Relaxed structures from a DFT study of interstitial O near the interface of HfO2/SiO2 on Si(001)

They can include metastable forms and reference structures, such as a clean host or a free molecule. Learned potentials proposed many of the starting structures, and made any amorphous part.

A periodic cell (H8Hf66O261Si244, charge -2), relaxed in HSE06:
579
Lattice="10.8885 10.8885 0 -10.8885 10.8885 0 1.0762 -0.3654 37.9438" pbc="T T T"
O -8.032 13.609 0.138
O 2.856 13.611 0.138
O -2.565 8.108 0.192
O -2.566 18.998 0.191
Si -1.423 9.261 0.265
Si -6.855 14.733 0.292
Si 4.033 14.734 0.292
Si -1.424 20.15 0.266
Si 1.6 1.724 0.425
Si 2.009 7.051 0.378
Si -6.783 9.385 0.429
Si 4.106 9.386 0.432
Si 1.6 12.614 0.424
Si 2.007 17.94 0.378
Si -3.683 6.971 0.499
Si -3.684 17.861 0.499
Si -1.711 3.567 0.623
Si -3.381 12.681 0.583
Si 7.506 12.679 0.587
Si -1.711 14.459 0.62
Si 0.245 8.144 1.548
Si 0.244 19.033 1.548
Si -8.058 10.938 1.625
Si 2.829 10.939 1.626
Si 3.027 5.456 1.718
Si -5.253 8.189 1.746
Si 5.636 8.19 1.75
Si -2.405 10.899 1.713
Si 8.483 10.898 1.718
Si -5.217 13.665 1.663
Si 5.67 13.665 1.665
Si 3.026 16.346 1.717
Si -2.578 5.383 1.802
Si -2.578 16.274 1.8
Si 0.105 2.758 1.856
Si 0.103 13.65 1.854
Si -1.101 6.791 2.997
Si -9.362 9.532 2.999
Si 1.527 9.531 3
Si -3.855 9.569 3.044
Si -6.618 12.265 2.981
Si 4.269 12.265 2.984
Si -1.103 17.682 2.997
Si 1.561 4.155 3.069
Si -6.548 6.798 3.125
Si 4.342 6.796 3.127
Si 7.034 9.567 3.051
Si 1.559 15.046 3.068
Si -1.103 1.288 3.192
Si -3.965 4.106 3.159
Si -1.106 12.178 3.188
Si -3.966 14.997 3.155
Si -2.54 2.705 4.434
Si 0.214 5.486 4.439
Si -7.979 8.188 4.383
Si -2.485 8.164 4.365
Si 2.911 8.187 4.384
Si -5.257 10.913 4.38
Si 5.629 10.913 4.385
Si -7.96 13.626 4.379
Si -2.543 13.595 4.429
Si 2.925 13.628 4.378
Si 0.211 16.377 4.439
Si -2.484 19.05 4.373
Si -5.248 5.465 4.535
Si -10.633 10.833 4.497
Si 0.252 10.835 4.492
Si -5.246 16.352 4.537
Si -1.155 4.088 5.769
Si 4.25 4.079 5.804
Si -3.833 6.836 5.797
Si 1.568 6.842 5.779
Si 7.054 6.833 5.803
Si -6.604 9.543 5.753
Si -1.157 9.496 5.79
Si 4.284 9.54 5.758
Si 6.981 12.25 5.778
Si -9.283 12.258 5.786
Si -3.914 12.257 5.774
Si 1.601 12.259 5.783
Si -1.161 14.979 5.766
Si 4.25 14.968 5.802
Si 1.562 17.737 5.78
Si -1.154 20.385 5.796
Si 0.213 2.727 7.13
Si 2.91 5.47 7.135
Si -5.232 8.191 7.129
Si 5.659 8.189 7.137
Si -2.532 10.891 7.1
Si 8.361 10.885 7.113
Si -5.259 13.613 7.145
Si 0.207 13.618 7.125
Si 5.636 13.615 7.138
Si 2.905 16.361 7.129
Si -2.496 5.453 7.153
Si 0.202 8.158 7.158
Si -7.933 10.904 7.154
Si 2.946 10.905 7.152
Si -2.499 16.331 7.16
Si 0.202 19.049 7.171
Si -1.172 1.361 8.471
Si -3.882 4.084 8.485
Si 1.563 4.112 8.487
Si -6.6 6.81 8.484
Si -1.14 6.801 8.53
Si 4.29 6.81 8.491
Si -9.316 9.538 8.494
Si 1.57 9.524 8.489
Si 7.025 9.545 8.499
Si -3.871 9.557 8.486
Si -6.592 12.269 8.533
Si -1.181 12.251 8.466
Si 4.312 12.258 8.516
Si -3.901 14.976 8.495
Si 1.553 15.006 8.483
Si -1.158 17.695 8.535
Si 0.189 -0.001 9.827
Si -2.524 2.729 9.844
Si -5.242 5.445 9.845
Si -2.525 8.19 9.847
Si 0.166 10.87 9.811
Si -2.551 13.595 9.845
Si 2.948 13.671 9.82
Si 2.924 2.77 9.857
Si 0.21 5.431 9.883
Si 5.653 5.46 9.867
Si -7.943 8.18 9.854
Si 2.958 8.195 9.858
Si 8.35 8.165 9.883
Si -5.209 10.905 9.87
Si 5.68 10.899 9.866
Si 0.204 16.334 9.882
Si 1.486 1.44 11.134
Si 1.562 12.263 11.058
Si -1.134 4.034 11.212
Si -3.9 6.833 11.182
Si 1.594 6.817 11.199
Si -6.554 9.532 11.207
Si -1.185 9.538 11.244
Si 4.388 9.492 11.222
Si 9.719 9.539 11.223
Si 7.037 12.248 11.24
Si -1.219 14.979 11.184
Si 1.578 17.714 11.222
Si 4.301 4.115 11.253
Si 6.927 6.867 11.252
Si -3.877 12.248 11.281
Si 4.315 14.986 11.255
Si -7.964 10.978 12.386
Si 2.981 10.966 12.369
Si 0.17 13.546 12.407
Si -2.513 5.482 12.48
Si -2.578 16.368 12.541
Si 0.006 2.514 12.602
Si 2.957 5.513 12.605
Si -5.212 8.163 12.627
Si 0.222 8.175 12.553
Si 8.324 10.828 12.61
Si -5.239 13.618 12.645
Si 5.682 13.601 12.621
Si 2.967 16.399 12.596
Si 0.205 19.069 12.577
Si -2.562 10.847 12.678
Si 5.765 8.291 12.752
Si 1.486 4.01 13.597
Si 1.675 9.603 13.714
Si 1.523 14.929 13.693
Si -9.255 9.625 13.76
Si -3.837 4.152 13.894
Si -1.154 6.809 13.898
Si -6.649 12.202 13.912
Si -1.103 12.212 13.9
Si 4.289 12.183 13.908
Si -1.199 17.713 13.91
Si 4.264 6.932 13.991
Si -3.893 15.019 13.995
Si -6.627 6.893 14.065
Si -3.889 9.474 14.134
Si 7.265 9.812 14.536
Si 9.293 11.804 14.495
Si 2.559 2.537 15.017
Si 0.071 5.162 15.008
Si 2.632 13.399 15.034
Si 0.019 16.077 15.026
Si 0.569 11.074 15.126
Si -2.177 13.864 15.145
Si 0.503 0.186 15.208
Si -2.212 3.039 15.186
Si -7.613 8.767 15.198
Si 3.282 8.755 15.185
Si -5.803 10.403 15.198
Si -4.982 5.706 15.276
Si 5.84 5.781 15.288
Si 5.071 10.386 15.254
Si -2.647 7.831 15.437
O 8.219 10.893 15.445
Si 8.215 7.852 15.481
O 1.491 1.435 15.57
O -1.023 4.088 15.64
O 1.567 12.283 15.583
O -1.063 14.973 15.643
O 7.06 6.738 15.786
O -3.828 6.756 15.758
H 0.837 5.8 16.105
H 0.803 16.693 16.121
O 3.011 3.33 16.373
O 3.051 14.213 16.386
O 0.312 10.259 16.535
O -2.725 13.088 16.483
O 7.846 13.565 16.549
H -5.518 10.817 16.604
O 0.425 21.131 16.634
O 5.113 5.377 16.7
O 2.478 8.645 16.659
H 5.09 10.898 16.662
O 5.301 16.07 16.701
O 2.562 19.501 16.706
O -1.981 8.086 16.937
O -1.941 18.932 16.965
Si 1.288 9.372 17.495
Si 1.364 20.208 17.562
Si 2.578 3.365 17.919
Si 2.578 14.289 17.921
O -4.423 14.415 17.914
O -0.839 5.93 18.002
Si -3.031 13.599 17.978
O -0.835 16.79 18.018
O 1.069 3.978 18.104
Si 5.301 4.628 18.098
Si 7.815 13.696 18.128
O 1.047 14.846 18.052
Si -1.093 7.52 18.174
O 0.332 8.278 18.215
Si 5.288 15.559 18.212
Si -1.054 18.384 18.191
O 0.399 19.095 18.242
O -8.232 12.763 18.526
O -1.678 14.356 18.489
O 6.405 14.423 18.474
O -1.651 3.49 18.579
O 3.822 4.173 18.612
O 2.69 12.822 18.572
O 3.755 15.184 18.616
Si -0.392 15.362 18.629
Si -0.374 4.516 18.657
O 1.967 10.282 18.659
O -8.843 10.198 18.752
O 7.612 12.298 18.891
O -3.41 12.377 18.945
O 5.92 5.552 19.288
O -5.072 5.753 19.319
Si -8.802 11.629 19.501
Si 2.069 11.665 19.485
O -1.862 7.757 19.625
O -1.819 18.639 19.641
O 0.571 1.224 19.869
O 0.567 12.17 19.876
O -4.215 10.084 19.97
O 6.687 10.063 19.967
O -0.147 4.789 20.232
Si -3.347 11.442 20.239
Si 7.564 11.419 20.223
O -0.168 15.58 20.211
O -1.757 11.149 20.455
O 9.137 11.106 20.526
Si -4.535 5.247 20.775
O 2.926 11.49 20.844
Si -4.522 16.07 20.794
O -7.937 11.523 20.862
Si -0.488 11.926 21.044
Si -0.476 1.025 21.05
O -3.081 4.609 21.054
O -3.076 15.433 21.098
Si -1.689 7.997 21.217
Si -1.678 18.876 21.23
Hf -4.89 8.807 21.283
Hf 6.003 8.788 21.272
O -5.618 15.047 21.448
O 5.271 15.09 21.423
O -4.53 6.688 21.543
O 6.357 6.652 21.501
O -0.534 8.959 21.624
O -3.814 12.109 21.628
O 7.055 12.12 21.587
O 3.253 5.78 21.675
O 3.233 16.675 21.68
O -0.552 19.849 21.679
Hf -1.188 4.481 21.798
Hf -1.178 15.355 21.81
O -0.839 2.422 21.877
O 4.157 8.248 21.901
O -6.732 8.253 21.915
O -0.856 13.302 21.9
O 7.844 8.537 22.033
O -3.038 8.57 22.031
O -1.566 6.593 22.084
O -1.56 17.461 22.08
O 2.832 3.177 22.184
Si 3.881 4.386 22.2
O 1.561 7.723 22.153
O 2.848 14.063 22.165
Si 3.882 15.285 22.187
O 1.557 18.624 22.166
O 0.209 0.306 22.337
O 0.179 11.183 22.325
Si 3.019 7.207 22.377
Si 3.014 18.102 22.385
O -5.457 10.265 22.576
O 5.439 10.257 22.557
Hf 3.123 11.947 22.744
Hf -7.762 11.949 22.768
O 0.372 4.812 23.15
Hf 0.704 9.255 23.124
O 0.381 15.701 23.149
Hf 0.706 20.153 23.15
Hf -3.317 6.642 23.323
O -8.279 9.985 23.293
O 2.603 9.983 23.275
Hf -3.317 17.521 23.312
Hf -4.311 11.753 23.513
Hf 6.58 11.756 23.479
O 4.884 12.828 23.548
O -6.004 12.836 23.569
O 1.59 1.845 23.743
O 1.587 12.732 23.716
O -4.425 5.017 23.836
O 3.842 15.502 23.846
O -4.425 15.903 23.836
Hf -0.448 1.572 23.934
O 3.838 4.618 23.856
O -2.044 4.883 23.946
Hf -0.45 12.452 23.936
O 3.346 7.226 24.049
O -2.483 12.886 24.006
O 8.406 12.894 23.979
O -2.04 15.762 23.956
O -5.009 7.616 24.074
O 5.881 7.613 24.052
Hf -6.435 9.206 24.125
Hf 4.453 9.209 24.11
O 3.344 18.112 24.058
Hf 1.837 3.854 24.176
Hf 1.843 14.738 24.171
Hf -0.471 6.055 24.716
O 0.571 7.851 24.659
O -0.248 10.633 24.729
O 10.636 10.643 24.734
Hf -0.468 16.939 24.718
O 0.569 18.739 24.675
O -2.168 7.458 24.784
O -2.172 18.336 24.777
O -4.664 10.173 24.893
O 6.224 10.177 24.874
Hf 5.04 5.933 24.996
Hf -3.39 14.509 25.02
Hf 7.498 14.509 25.014
Hf 5.038 16.817 24.997
O -7.171 11.238 25.086
O 3.714 11.233 25.071
O 0.108 3.08 25.263
O 0.116 13.963 25.258
O 1.367 5.507 25.45
O -4.32 12.583 25.525
O 6.573 12.583 25.502
O 1.37 16.389 25.451
Hf -6.358 13.094 25.704
Hf 4.535 13.086 25.685
O 2.71 3.03 25.899
O 2.714 13.911 25.889
O -5.305 14.912 25.948
O 5.582 14.906 25.943
Hf 2.154 7.335 26.005
O -7.182 8.79 26.029
O 3.709 8.791 26.017
Hf 2.154 18.22 26.013
O -4.194 6.282 26.34
O 6.692 6.288 26.339
O 3.748 6.041 26.511
O -2.276 9.784 26.52
O 8.613 9.779 26.512
O 3.749 16.925 26.514
O -1.105 6.013 26.599
O -1.104 16.902 26.6
Hf -4.056 10.665 26.748
Hf 6.833 10.666 26.73
Hf -2.589 7.593 26.778
Hf 8.302 7.592 26.773
Hf -0.357 10.446 26.783
Hf 10.531 10.445 26.787
O 1.459 0.788 26.863
O -2.906 3.766 26.913
O 1.283 9.138 26.871
Hf -7.864 10.487 26.915
Hf 3.026 10.485 26.906
O 1.461 11.676 26.859
O -2.904 14.658 26.917
O 1.283 20.028 26.877
O -0.957 12.36 27.049
O -0.958 1.469 27.05
Hf 0.936 2.726 27.157
Hf 0.939 13.614 27.154
O 4.694 11.812 27.342
O -6.197 11.814 27.357
O -4.385 8.848 27.563
O 6.499 8.855 27.557
Hf -4.378 4.931 27.901
Hf -4.38 15.822 27.902
O -0.913 7.947 28.017
O -0.913 18.836 28.017
O 1.939 6.917 28.064
O 1.94 17.804 28.069
O -0.504 3.928 28.201
O -3.628 12.046 28.182
O 7.257 12.046 28.17
O -0.501 14.818 28.2
O 2.236 3.804 28.323
O 2.24 14.688 28.319
Hf -2.014 13.403 28.382
Hf 8.871 13.4 28.381
Hf 3.378 5.485 28.495
O -2.861 6.184 28.549
O -5.984 14.594 28.486
O 4.905 14.596 28.488
Hf 3.381 16.37 28.497
O -2.861 17.076 28.547
Hf -0.929 5.873 28.739
Hf -0.93 16.762 28.74
O -5.672 6.42 28.849
O 5.215 6.422 28.847
O -8.113 9.73 28.881
O 2.779 9.729 28.872
O -0.265 10.341 28.866
O 10.621 10.341 28.869
Hf 0.833 8.524 28.972
Hf 0.832 19.413 28.976
Hf -5.296 12.785 29.203
Hf 5.592 12.782 29.198
O 0.92 1.883 29.365
Hf -5.123 8.356 29.391
Hf 5.766 8.361 29.385
O 0.919 12.771 29.361
O -3.591 14.367 29.414
O 7.297 14.364 29.412
O -5.484 10.508 29.657
O 5.402 10.512 29.655
O -7.162 12.414 29.901
O 3.724 12.413 29.894
O 0.176 6.949 30.107
O 0.175 17.837 30.108
Hf 2.354 2.988 30.204
Hf 2.354 13.876 30.202
O -1.621 12.769 30.268
O 9.264 12.767 30.267
O 2.891 5.122 30.378
O -3.513 8.233 30.375
O 7.374 8.238 30.372
O 2.886 16.009 30.378
Hf -7.28 10.386 30.531
Hf 3.604 10.386 30.526
Hf 0.003 11.385 30.58
Hf 10.891 11.386 30.583
O -1.344 4.652 30.763
O -1.344 15.541 30.762
O -6.47 8.503 30.902
O 4.418 8.505 30.897
O 0.906 9.369 30.88
O 0.9 20.257 30.884
O -5.034 13.391 31.248
O 5.854 13.388 31.245
Hf -2.96 14.14 31.402
Hf 7.928 14.139 31.401
O 1.941 0.855 31.607
O 1.941 11.745 31.604
O 1.066 3.696 31.669
O 1.066 14.582 31.67
Si -3.171 8.418 31.941
Si 7.716 8.42 31.938
Si -0.303 4.503 31.977
Si -0.303 15.39 31.976
O 3.514 3.401 32.06
O -3.816 4.93 32.09
Hf 0.277 7.874 32.14
O 3.515 14.289 32.058
O -3.814 15.82 32.091
Hf 0.275 18.762 32.142
O -1.712 7.854 32.187
O -1.714 18.743 32.185
O 2.404 7.225 32.256
O -3.416 9.96 32.328
O 7.472 9.962 32.328
O -1.007 10.994 32.275
O 9.882 10.997 32.279
O 2.404 18.112 32.258
Hf 2.521 5.199 32.462
Si -6.06 13.494 32.515
Si 4.829 13.493 32.513
Hf 2.52 16.086 32.463
O 0.359 5.823 32.613
O -3.068 12.603 32.63
O 7.82 12.605 32.632
O 0.358 16.71 32.614
O -7.68 9.849 32.703
O 3.207 9.85 32.699
O -4.372 7.597 32.758
O 6.515 7.599 32.755
O 4.738 5.966 32.948
Si -2.472 11.146 32.931
Si 8.416 11.148 32.933
O -6.644 12.014 32.873
O 4.245 12.014 32.871
O 4.738 16.854 32.95
Hf -6.829 7.964 32.964
Hf 4.061 7.966 32.961
Si -8.152 11.37 32.997
Si 2.736 11.371 32.995
O -1.105 3.6 33.092
Si -4.503 5.949 33.101
Si 6.385 5.951 33.1
O -1.106 14.488 33.09
O 0.291 8.72 33.93
O -5.461 14.197 33.854
O 5.428 14.196 33.853
O 0.289 19.609 33.931
O 1.916 0.787 34.314
O 1.916 11.677 34.312
O 2.45 5.224 34.419
O 2.448 16.111 34.42
O -3.697 5.847 34.512
O -3.698 16.739 34.512
O -2.619 10.966 34.551
O 8.267 10.967 34.553
Si -0.897 3.441 34.753
O 3.422 7.636 34.813
Si -0.898 14.33 34.752
O 3.42 18.523 34.816
O 0.626 2.885 35.094
O 0.625 13.773 35.093
O -1.627 7.46 35.243
O -1.628 18.35 35.245
O 3.486 2.525 35.331
O -1.258 4.911 35.3
O -2.092 13.397 35.261
O 3.486 13.414 35.33
O 8.798 13.396 35.263
O -1.26 15.801 35.298
Si 2.451 6.473 35.443
Si -0.136 8.141 35.367
Si -5.778 13.676 35.385
Si 5.11 13.677 35.384
Si 2.449 17.36 35.444
Si -0.137 19.03 35.368
Si 1.957 1.948 35.459
Si -2.405 6.063 35.488
O -4.685 12.458 35.513
O 6.204 12.459 35.514
Si 1.956 12.837 35.457
Si -2.406 16.952 35.488
Si -3.073 12.135 35.57
Si 7.816 12.136 35.572
O 0.942 6.992 35.715
O 0.94 17.88 35.716
O -0.085 9.215 36.609
O -5.454 14.676 36.627
O 5.433 14.677 36.626
O -0.085 20.104 36.61
O 1.873 1.248 36.911
O 2.87 5.911 36.904
O 1.873 12.137 36.91
O 2.867 16.797 36.905
O -3.032 6.003 36.979
O -3.033 16.892 36.979
O -2.74 11.684 37.069
O 8.149 11.684 37.071
H -0.169 3.617 37.229
H -5.064 9.591 37.158
H 5.826 9.593 37.163
H -0.167 14.51 37.226
O -6.792 7.891 37.891
O 4.099 7.892 37.893
